Relaxed structures: Ge/AlAs0.1875P0.5625Sb0.25 on GaAs(110)

Each layer is strained to the substrate's lattice, and an alloy is one quasirandom cell.

Bulk AlAs0.1875P0.5625Sb0.25, strained in its (110) plane (16 Al, 3 As, 9 P and 4 Sb atoms), relaxed in r2SCAN+rVV10:
32
Lattice="7.9917 0 0 0 11.302 0 0 0 8.036" pbc="T T T"
P 2.055 4.19 1.013
Sb 5.955 4.207 1.01
Al 3.833 5.754 1.003
P 2.03 9.928 1.012
P 5.952 9.936 1.021
Al 0.024 11.226 0.966
Al 3.965 11.299 1.016
Al 0.173 5.577 1.103
Al 5.941 8.422 2.869
P 3.92 1.35 2.982
As 0.072 1.356 2.984
Al 5.929 2.576 3.012
Al 2.065 2.826 2.953
As 0.062 7.131 2.973
P 3.929 7.119 2.981
Al 2.049 8.588 3.001
Al 0.108 5.649 4.909
Al 3.845 0.123 5.014
As 2.051 4.194 5.015
Sb 5.952 4.203 5.016
Al 3.895 5.821 5.024
P 2.043 9.922 5.011
Sb 5.969 9.924 5.015
Al 0.168 0.048 5.07
Al 5.995 2.567 7.034
Al 2.125 8.659 7.036
P 0.076 1.357 7.068
P 3.932 1.36 7.064
Al 2.013 2.807 7.095
Sb 0.042 7.111 7.055
P 3.909 7.114 7.064
Al 5.827 8.489 7.187

A superlattice of the two layers (32 Al, 6 As, 64 Ge, 18 P and 8 Sb atoms), relaxed in r2SCAN:
128
Lattice="7.9917 0 0 0 11.302 0 0 0 32.0593" pbc="T T T"
Ge 0.011 0.039 0.975
Ge 3.983 0.097 1.028
Ge 2.008 4.222 0.978
Ge 5.973 4.215 0.989
Ge 3.978 5.676 0.974
Ge 2.028 9.956 0.955
Ge 5.96 9.958 0.971
Ge 0.002 5.579 1.143
Ge 4.001 7.161 2.949
Ge 4 1.522 3.02
Ge 7.981 1.513 2.962
Ge 2.004 2.913 3.03
Ge 7.982 7.153 3.012
Ge 1.995 8.569 2.975
Ge 5.992 8.595 3.005
Ge 5.98 2.937 3.051
Ge 3.993 0.069 4.99
Ge 7.99 0.086 4.966
Ge 1.99 4.336 5.017
Ge 5.997 4.34 5.032
Ge 3.994 5.747 4.972
Ge 7.99 5.759 5.023
Ge 1.991 9.964 4.992
Ge 5.995 9.968 5.024
Ge 0.001 1.497 6.979
Ge 3.991 1.494 6.989
Ge 1.998 2.917 7.015
Ge 5.99 2.908 7.003
Ge 0.002 7.159 7.02
Ge 3.991 7.157 6.986
Ge 1.995 8.573 7.009
Ge 5.993 8.567 7.028
Ge 0.001 0.091 8.991
Ge 3.993 0.094 9
Ge 1.999 4.324 9.023
Ge 5.991 4.327 8.986
Ge 3.995 5.741 8.992
Ge 7.991 5.735 9.003
Ge 1.999 9.977 9.016
Ge 5.991 9.98 9.027
Ge 3.999 1.507 10.998
Ge 7.988 1.509 10.99
Ge 1.999 2.918 11.033
Ge 5.992 2.927 10.977
Ge 3.999 7.14 11.009
Ge 7.989 7.142 10.999
Ge 1.998 8.549 11.013
Ge 5.994 8.563 11.031
Ge 0.011 0.102 12.99
Ge 3.986 0.092 12.992
Ge 1.996 4.333 13.045
Ge 5.997 4.33 12.971
Ge 0 5.759 13.009
Ge 3.996 5.751 13.034
Ge 1.996 9.992 12.992
Ge 5.997 9.989 13.029
Ge 5.994 2.768 14.838
Ge 2.006 2.848 15.012
Ge 0.024 7.121 15.039
Ge 5.991 8.521 15.006
Ge 2.001 8.559 14.978
Ge 0.011 1.393 15.063
Ge 3.991 1.394 15.053
Ge 3.972 7.122 15.075
P 2.02 4.167 17.011
Sb 5.985 4.188 17.005
Al 0.171 5.633 16.981
P 2.01 9.832 17.007
P 5.98 9.814 17.004
Al 0.008 11.151 17.018
Al 3.985 11.188 17.027
Al 3.837 5.689 17.08
Al 2.052 2.747 18.923
Al 5.943 8.309 18.852
As 0.076 1.271 19.022
P 3.91 1.262 18.975
Al 5.933 2.471 18.956
As 0.069 7.048 18.957
P 3.923 7.042 19.043
Al 2.044 8.506 19.007
Al 0.112 5.55 20.875
Al 3.849 0.052 21.014
As 2.056 4.105 20.991
Sb 5.949 4.113 20.965
Al 3.895 5.732 21.046
P 2.047 9.852 21.004
Sb 5.97 9.85 20.974
Al 0.169 11.268 21.09
Al 5.998 2.497 23.01
Sb 0.038 7.021 23.02
Al 2.121 8.571 23.013
P 0.073 1.284 23.069
P 3.937 1.288 23.055
Al 2.013 2.725 23.067
P 3.911 7.034 23.062
Al 5.828 8.408 23.144
P 2.057 4.112 25.007
Sb 5.961 4.127 25.035
Al 3.839 5.671 25.022
P 2.03 9.852 25.011
P 5.956 9.855 25.009
Al 0.023 11.147 24.986
Al 3.97 11.216 25.028
Al 0.178 5.502 25.117
Al 2.064 2.734 26.93
Al 5.942 8.344 26.85
As 0.07 1.271 27.001
P 3.921 1.264 26.993
Al 5.929 2.489 27.04
P 3.93 7.05 26.979
As 0.066 7.059 26.988
Al 2.051 8.519 26.993
Al 0.114 5.551 28.908
Al 3.859 0.046 29.034
As 2.057 4.11 28.963
Sb 5.956 4.122 29.046
Al 3.901 5.723 28.992
P 2.047 9.846 28.998
Sb 5.971 9.84 28.99
Al 0.159 11.265 29.086
P 0.046 1.353 31.041
P 3.931 6.999 31.024
Al 2.146 8.56 31.002
P 3.957 1.365 31.054
Al 2.002 2.759 31.053
Sb 0.029 7.035 31.053
Al 5.812 8.398 31.146
Al 5.997 2.622 31.17
